Relaxed surfaces of Ta2IrB2 (P4/mbm)

Miller indices refer to the conventional cell with roughly a = 5.7 Å, c = 3.6 Å. A slab's termination, or an adsorbate's site, needn't be the most stable one. Unless it was free, the lattice is the bulk crystal's, which may come from another functional.

A (201) slab (20 B, 10 Ir and 20 Ta atoms), relaxed in r2SCAN:
50
Lattice="5.7255 0 0 0 9.2585 0 0 0 24.9445" pbc="T T F"
B 5.012 1.895 7.536
B 3.576 6.524 7.536
Ta 3.902 4.071 7.772
Ta 4.686 8.7 7.772
B 0.726 1.044 7.998
Ir 2.886 1.462 8.014
B 2.137 5.673 7.998
Ir 5.703 6.091 8.014
Ta 0.982 3.449 8.292
Ta 1.88 8.078 8.292
B 5.022 4.395 9.775
B 3.566 9.024 9.775
Ta 4.761 1.944 9.88
Ta 3.827 6.573 9.88
Ir 2.874 3.921 10.307
Ir 5.714 8.551 10.307
Ta 1.835 1.361 10.478
Ta 1.028 5.99 10.478
B 0.676 3.564 10.735
B 2.187 8.193 10.735
B 3.52 2.569 11.973
B 5.068 7.199 11.973
Ta 3.854 0.117 12.113
Ta 4.734 4.747 12.113
Ir 0 2.177 12.472
Ir 2.863 6.806 12.472
Ta 1.872 4.237 12.831
Ta 0.991 8.866 12.831
B 2.205 1.785 12.971
B 0.658 6.414 12.971
B 5.05 0.791 14.21
B 3.539 5.42 14.21
Ta 3.89 2.993 14.467
Ta 4.698 7.622 14.467
Ir 2.851 0.433 14.638
Ir 0.012 5.062 14.638
Ta 0.964 2.41 15.064
Ta 1.899 7.039 15.064
B 2.16 4.588 15.17
B 0.703 9.218 15.17
Ta 4.743 0.905 16.652
Ta 3.845 5.534 16.652
Ir 2.84 2.892 16.93
B 5 3.31 16.947
Ir 0.023 7.521 16.93
B 3.589 7.94 16.947
Ta 1.823 0.283 17.173
Ta 1.04 4.912 17.173
B 0.714 2.459 17.408
B 2.149 7.088 17.408

A (211) slab (40 B, 20 Ir and 40 Ta atoms), relaxed in r2SCAN:
100
Lattice="8.8768 0 0 -4.4041 12.8323 0 0 0 25.3694" pbc="T T F"
Ir 0.081 0.108 7.715
B 3.546 2.799 8.258
Ta 5.485 4.182 8.302
B 1.306 9.189 8.257
Ta 3.252 10.573 8.264
B 0.597 4.355 8.399
B -1.629 10.718 8.413
Ta 2.705 0.317 8.498
Ta 0.544 6.738 8.526
Ir 3.006 7.793 8.54
Ir 5.21 1.369 8.559
Ta 7.829 2.388 8.607
Ta 5.579 8.811 8.647
B -1.076 4.785 8.694
B -3.277 11.193 8.697
B 6.967 0.019 8.773
B 4.784 6.438 8.814
Ta 2.837 4.972 8.887
Ta 0.611 11.372 8.896
Ir 1.546 2.587 9.363
Ir -0.68 8.969 9.398
Ta -2.026 6.583 9.961
Ta 0.222 0.215 10.249
B 4.842 5.263 10.302
B 2.647 11.652 10.319
B 4.188 0.345 10.388
B 1.978 6.772 10.387
Ta 4.125 2.852 10.575
Ta 1.906 9.259 10.568
Ir 6.723 3.893 10.674
Ta 0.366 4.911 10.691
Ir 4.493 10.339 10.66
Ta -1.816 11.332 10.701
B 2.52 0.94 10.835
B 0.264 7.358 10.819
Ta 6.506 1.104 10.906
B -0.37 2.562 10.929
Ta 4.309 7.548 10.914
B -2.565 8.962 10.905
Ir 2.97 5.122 11.624
Ir 0.786 11.546 11.627
Ta 1.659 2.77 12.216
B -2.559 7.756 12.294
Ta -0.523 9.218 12.276
B -0.365 1.364 12.35
B 5.697 2.93 12.442
B 3.48 9.347 12.437
Ta 5.56 5.436 12.646
Ir -0.735 6.437 12.636
Ir 1.515 0.019 12.734
Ta 4.097 1.02 12.723
Ta 1.886 7.44 12.676
Ta 3.367 11.848 12.693
B 3.959 3.526 12.927
B 1.773 9.941 12.932
B 1.145 5.092 13.019
Ta -3.102 10.07 13.093
B -1.065 11.532 13.076
Ta -0.879 3.686 13.153
Ir 6.687 1.333 13.746
Ir 4.467 7.741 13.742
B 1.15 3.893 14.441
Ta 3.151 5.351 14.463
B -1.74 5.515 14.534
B -1.059 10.326 14.464
Ta 0.943 11.74 14.456
B -3.889 11.93 14.551
Ta 0.414 1.545 14.678
Ir 2.934 2.562 14.696
Ta -1.808 7.956 14.669
Ir 0.76 8.949 14.709
Ta 5.531 3.603 14.794
Ta 3.346 10.029 14.802
B 5.468 6.11 14.981
B 3.274 12.516 14.983
B 4.814 1.193 15.067
Ta 0.558 6.241 15.12
B 2.606 7.636 15.05
Ta -1.598 12.705 15.409
Ir -0.767 3.868 16.006
Ir -2.944 10.319 15.971
Ta 6.82 1.484 16.483
Ta 4.641 7.916 16.473
B 4.873 0.017 16.556
B 2.689 6.437 16.596
B 1.856 1.67 16.675
B -0.348 8.095 16.672
Ta -0.326 10.477 16.723
Ta 1.827 4.068 16.763
Ir 4.447 5.087 16.81
Ir 2.246 11.495 16.829
Ta -4.168 12.55 16.843
Ta -1.925 6.138 16.872
B 0.183 2.1 16.971
B -1.995 8.57 16.957
Ta 4.172 2.274 17.067
B 6.11 3.656 17.111
Ta 2.001 8.715 17.105
B 3.946 10.099 17.112
Ir 0.699 6.347 17.655

A (111) slab (32 B, 16 Ir and 32 Ta atoms), relaxed in r2SCAN:
80
Lattice="8.0971 0 0 0 10.8858 0 0 0 25.7238" pbc="T T F"
B 5.202 6.596 7.759
B 6.944 6.596 7.759
Ta 6.073 8.685 7.984
Ta 2.024 3.522 8.103
B 6.073 0.416 8.242
B 2.024 5.941 8.226
Ir 4.063 4.979 8.754
Ir 8.083 4.979 8.754
Ta 0.583 7.669 8.834
Ta 3.466 7.669 8.834
Ta 4.662 2.214 8.868
Ta 7.484 2.214 8.868
Ir 4.109 10.366 8.862
Ir 8.037 10.366 8.862
B 6.073 4.12 9.387
B 2.024 9.536 9.397
Ta 2.024 1.08 9.558
Ta 6.073 6.563 9.903
B 1.119 3.339 10.226
B 2.929 3.339 10.226
B 5.164 8.798 10.206
B 6.982 8.798 10.206
Ta 6.073 0.235 10.623
Ta 2.024 5.594 10.567
B 6.073 2.711 10.772
B 2.024 8.103 10.813
Ta 0.637 10.014 11.446
Ta 3.411 10.014 11.446
Ir 0.024 1.847 11.505
Ir 4.025 1.847 11.505
Ta 4.671 4.56 11.451
Ta 7.475 4.56 11.451
Ir 0.03 7.282 11.53
Ir 4.018 7.282 11.53
B 2.024 1.077 12.201
B 6.073 6.467 12.307
Ta 6.073 8.961 12.412
Ta 2.024 3.569 12.489
B 5.114 0.342 12.861
B 7.032 0.342 12.861
B 1.065 5.792 12.862
B 2.983 5.792 12.862
Ta 6.073 2.566 13.235
Ta 2.024 8.06 13.312
B 2.024 10.553 13.417
B 6.073 5.058 13.522
Ir 4.072 4.287 14.218
Ir 8.073 4.287 14.218
Ir 4.079 9.739 14.194
Ir 8.067 9.739 14.194
Ta 0.622 1.574 14.273
Ta 3.427 1.574 14.273
Ta 4.686 7.006 14.278
Ta 7.46 7.006 14.278
B 6.073 8.918 14.911
B 2.024 3.424 14.951
Ta 2.024 5.9 15.101
Ta 6.073 0.541 15.157
B 5.168 2.796 15.498
B 6.978 2.796 15.498
B 1.116 8.223 15.518
B 2.933 8.223 15.518
Ta 2.024 10.458 15.82
Ta 6.073 5.055 16.166
B 2.024 2.015 16.337
B 6.073 7.484 16.327
Ta 0.613 3.921 16.856
Ta 3.435 3.921 16.856
Ir 0.06 6.655 16.862
Ir 3.988 6.655 16.862
Ta 4.631 9.352 16.889
Ta 7.514 9.352 16.889
Ir 0.014 1.156 16.97
Ir 4.034 1.156 16.97
B 6.073 0.194 17.498
B 2.024 5.719 17.482
Ta 6.073 2.613 17.621
Ta 2.024 8.336 17.74
B 1.153 10.425 17.964
B 2.895 10.425 17.964

A (110) slab (24 B, 12 Ir and 24 Ta atoms), relaxed in r2SCAN with the first 22 atoms held:
60
Lattice="7.2758 0 0 0 8.0971 0 0 0 27.0456" pbc="T T F"
B 0 6.073 11.499
B 3.638 6.073 11.499
Ta 1.819 2.024 11.961
Ta 5.457 2.024 11.961
Ir 0 0 12.582
Ir 3.638 0 12.582
Ir 0 4.049 12.582
Ir 3.638 4.049 12.582
Ta 1.819 6.073 13.203
Ta 5.457 6.073 13.203
B 0 2.024 13.665
B 3.638 2.024 13.665
Ta 1.819 0.621 14.606
Ta 5.457 0.621 14.606
Ta 1.819 3.428 14.606
Ta 5.457 3.428 14.606
B 0 5.132 14.606
B 3.638 5.132 14.606
B 0 7.014 14.606
B 3.638 7.014 14.606
B 0 2.024 15.547
B 3.638 2.024 15.547
B 0 2.024 7.994
Ta 1.817 6.073 8.015
Ta 5.458 6.073 8.015
Ir 0 0.034 8.578
Ir 0 4.015 8.578
Ir 3.638 4.16 8.622
Ir 3.638 7.986 8.622
Ta 2.075 2.024 9.027
Ta 5.201 2.024 9.027
B 0 6.073 9.618
B 3.638 6.073 9.683
Ta 1.799 4.644 10.536
Ta 5.477 4.644 10.536
Ta 1.799 7.501 10.536
Ta 5.477 7.501 10.536
B 0 1.133 10.596
B 3.638 1.106 10.64
B 0 2.915 10.596
B 3.638 2.943 10.64
Ta 1.789 6.073 16.075
Ta 5.487 6.073 16.075
Ir 3.638 4.052 16.545
Ir 3.638 8.094 16.545
Ir 0 4.065 16.614
Ir 0 8.081 16.614
Ta 1.794 2.024 17.4
Ta 5.482 2.024 17.4
B 3.638 6.073 17.689
B 0 6.073 17.832
B 3.638 1.111 18.518
B 3.638 2.938 18.518
B 0 1.07 18.569
B 0 2.979 18.569
Ta 1.975 4.619 18.697
Ta 5.301 4.619 18.697
Ta 1.975 7.526 18.697
Ta 5.301 7.526 18.697
B 3.638 6.073 19.435

A (221) slab (24 B, 12 Ir and 24 Ta atoms), relaxed in r2SCAN with the first 24 atoms held:
60
Lattice="8.0971 0 0 4.0485 8.3264 0 0 0 25.033" pbc="T T F"
Ta 3.428 1.816 10.445
Ta 8.718 1.816 10.445
B 2.024 3.863 10.508
Ta 6.073 5.677 10.988
B 5.132 3.405 11.33
B 7.014 3.405 11.33
Ir 4.049 7.568 11.33
Ir 8.097 7.568 11.33
Ta 6.073 1.133 11.672
B 2.024 2.948 12.152
Ta 3.428 4.995 12.214
Ta 8.718 4.995 12.214
B 10.121 7.041 12.276
Ta 2.024 0.529 12.757
Ir 4.049 2.421 13.099
Ir 8.097 2.421 13.099
B 5.132 6.584 13.099
B 7.014 6.584 13.099
Ta 6.073 4.312 13.44
B 10.121 6.127 13.921
B 6.073 1.894 14.045
Ta 8.718 8.173 13.983
Ta 11.525 8.173 13.983
Ta 2.024 3.708 14.525
Ta 10.121 7.793 7.62
B 2.876 5.598 7.902
B 9.27 5.598 7.902
Ir 4.022 1.316 7.965
Ir 8.124 1.316 7.965
Ta 2.024 3.211 8.181
B 2.024 0.702 8.708
B 6.073 5.134 8.689
Ta 4.634 7.03 8.69
Ta 7.511 7.03 8.69
Ta 6.073 2.536 9.158
Ir 4.075 4.387 9.404
Ir 8.071 4.387 9.404
B 5.18 0.237 9.657
B 6.965 0.237 9.657
Ta 10.121 6.299 10.002
B 6.073 8.117 10.391
B 1.093 1.449 14.817
B 2.955 1.449 14.817
Ir 4.047 5.567 14.78
Ir 8.099 5.567 14.78
Ta 6.073 7.456 15.17
B 6.073 5.012 15.703
B 6.073 0.952 15.767
Ta 4.652 3.03 15.922
Ta 7.494 3.03 15.922
Ta 10.121 6.86 16.279
Ir 4.02 0.348 16.561
Ir 8.126 0.348 16.561
B 2.911 4.592 16.556
B 9.235 4.592 16.556
Ta 2.024 2.094 16.863
B 6.073 4.227 17.274
Ta 4.687 5.997 17.341
Ta 7.459 5.997 17.341
B 6.073 7.953 17.477

A (301) slab (28 B, 14 Ir and 28 Ta atoms), relaxed in r2SCAN:
70
Lattice="5.7255 0 0 0 12.3244 0 0 0 27.0636" pbc="T T F"
B 3.604 10.081 7.616
B 2.143 9.379 8.046
Ta 1.93 11.731 8.016
Ir 5.723 9.9 8.122
Ta 3.853 7.81 8.235
B 4.985 5.652 8.394
Ta 0.97 7.394 8.806
Ir 2.871 5.304 8.92
Ta 4.708 3.234 9.012
B 3.536 0.993 9.14
B 0.673 4.931 9.18
Ir 0.006 0.611 9.62
Ta 1.86 2.783 9.629
Ta 3.845 10.932 9.763
B 5.017 8.676 10.092
B 2.222 0.363 10.249
Ta 1.043 10.418 10.488
Ta 4.736 6.288 10.659
Ir 2.865 8.363 10.72
B 3.544 4.115 10.866
B 0.673 8.053 11.188
Ta 1.843 5.847 11.32
Ta 3.88 1.727 11.377
Ir 0.002 3.809 11.458
B 5.058 11.853 11.663
B 2.201 3.481 11.99
Ta 0.996 1.305 12.135
Ta 4.737 9.484 12.306
Ir 2.855 11.577 12.269
B 3.526 7.309 12.588
B 0.667 11.256 12.835
Ta 3.85 4.919 13.133
Ta 1.847 9.107 13.13
Ir 0.005 7.018 13.152
B 5.059 2.754 13.34
B 2.196 6.704 13.724
Ta 4.71 0.351 13.934
Ir 2.867 2.439 13.911
Ta 0.987 4.539 13.931
B 3.53 10.526 14.229
B 0.664 2.149 14.476
Ir 5.718 10.205 14.795
Ta 1.875 12.298 14.758
Ta 3.858 8.152 14.929
B 5.064 5.976 15.074
B 2.195 9.929 15.401
Ir 2.864 5.649 15.605
Ta 4.706 3.611 15.744
Ta 1.018 7.731 15.686
B 3.536 1.405 15.876
B 0.681 5.343 16.198
Ir 0.002 1.095 16.344
Ta 1.873 3.17 16.404
Ta 3.906 11.364 16.575
B 5.085 9.094 16.815
B 2.154 0.782 16.972
Ta 0.982 10.85 17.3
Ta 4.723 6.675 17.435
Ir 2.869 8.847 17.444
B 3.536 4.527 17.884
B 0.673 8.465 17.924
Ir 0.008 4.154 18.144
Ta 1.845 6.223 18.052
Ta 3.832 2.064 18.258
B 2.123 3.806 18.67
Ta 0.991 1.647 18.828
Ir 2.861 11.882 18.942
B 5.006 0.079 19.018
Ta 4.793 10.052 19.048
B 0.741 11.702 19.448

A (221) slab (48 B, 24 Ir and 48 Ta atoms), relaxed in r2SCAN:
120
Lattice="8.0971 0 0 0 16.6527 0 0 0 25.6378" pbc="T T F"
B 6.073 15.554 7.589
Ta 4.686 0.849 7.768
Ta 7.459 0.849 7.768
B 6.073 2.611 7.816
Ta 6.073 13.01 8.135
Ta 2.024 4.756 8.241
B 5.22 10.786 8.437
B 6.926 10.786 8.437
B 1.138 2.234 8.55
B 2.911 2.234 8.55
Ir 4.096 14.842 8.462
Ir 8.05 14.842 8.462
Ir 4.098 6.45 8.577
Ir 8.048 6.45 8.577
Ta 6.073 8.35 8.719
Ta 2.024 16.644 8.792
Ta 4.64 3.798 9.142
Ta 7.506 3.798 9.142
B 2.024 10.296 9.223
B 2.024 14.199 9.215
Ta 0.588 12.192 9.255
Ta 3.46 12.192 9.255
B 6.073 1.838 9.407
B 6.073 5.874 9.373
Ta 2.024 7.634 9.675
Ir 0.042 9.549 9.893
Ir 4.006 9.549 9.893
Ta 6.073 16.059 9.921
B 5.166 13.726 10.208
B 6.98 13.726 10.208
B 1.103 5.38 10.265
B 2.945 5.38 10.265
Ir 0.008 1.274 10.352
Ir 4.041 1.274 10.352
Ta 6.073 11.473 10.545
Ta 2.024 3.117 10.583
B 6.073 4.944 10.95
B 6.073 9.007 10.991
B 2.024 13.284 10.961
Ta 0.633 15.304 11.021
Ta 3.415 15.304 11.021
Ta 4.663 7.012 11.067
Ta 7.482 7.012 11.067
B 2.024 0.725 11.221
Ta 2.024 10.838 11.54
Ta 6.073 2.563 11.649
B 1.126 8.543 11.842
B 2.922 8.543 11.842
Ir 4.086 4.407 11.931
Ir 8.059 4.407 11.931
Ir 0.015 12.706 11.899
Ir 4.034 12.706 11.899
B 5.12 0.252 12.033
B 7.025 0.252 12.033
Ta 2.024 6.3 12.261
Ta 6.073 14.602 12.272
Ta 4.653 10.074 12.626
Ta 7.493 10.074 12.626
B 6.073 8.092 12.712
B 2.024 16.429 12.767
B 2.024 3.865 12.926
B 6.073 12.182 12.871
Ta 0.604 1.884 13.011
Ta 3.444 1.884 13.011
Ta 6.073 5.658 13.377
Ta 2.024 14.008 13.365
B 1.072 11.705 13.604
B 2.977 11.705 13.604
Ir 0.038 7.55 13.706
Ir 4.011 7.55 13.706
Ir 4.063 15.904 13.739
Ir 8.082 15.904 13.739
B 5.175 3.415 13.796
B 6.971 3.415 13.796
Ta 2.024 9.395 13.989
Ta 6.073 1.12 14.098
B 6.073 11.232 14.417
B 2.024 2.95 14.646
Ta 0.615 4.946 14.571
Ta 3.434 4.946 14.571
Ta 4.682 13.306 14.616
Ta 7.464 13.306 14.616
B 2.024 7.014 14.688
B 6.073 15.327 14.676
Ta 2.024 0.484 15.093
Ta 6.073 8.84 15.055
Ir 4.056 10.684 15.286
Ir 8.089 10.684 15.286
B 5.152 6.578 15.373
B 6.994 6.578 15.373
B 1.117 14.885 15.43
B 2.932 14.885 15.43
Ir 4.091 2.408 15.745
Ir 8.055 2.408 15.745
Ta 2.024 12.551 15.717
Ta 6.073 4.324 15.963
B 2.024 10.119 16.231
B 2.024 6.084 16.265
B 6.073 1.661 16.415
B 6.073 14.412 16.423
Ta 4.637 16.418 16.383
Ta 7.509 16.418 16.383
Ta 0.591 8.159 16.496
Ta 3.457 8.159 16.496
Ta 6.073 11.966 16.845
Ta 2.024 3.608 16.919
Ir 0.049 5.508 17.061
Ir 3.999 5.508 17.061
B 5.186 9.724 17.088
B 6.959 9.724 17.088
B 1.171 1.171 17.201
B 2.877 1.171 17.201
Ir 0.047 13.768 17.175
Ir 4.001 13.768 17.175
Ta 6.073 7.202 17.396
Ta 2.024 15.6 17.503
B 2.024 9.346 17.821
Ta 0.638 11.109 17.87
Ta 3.411 11.109 17.87
B 2.024 13.057 18.049
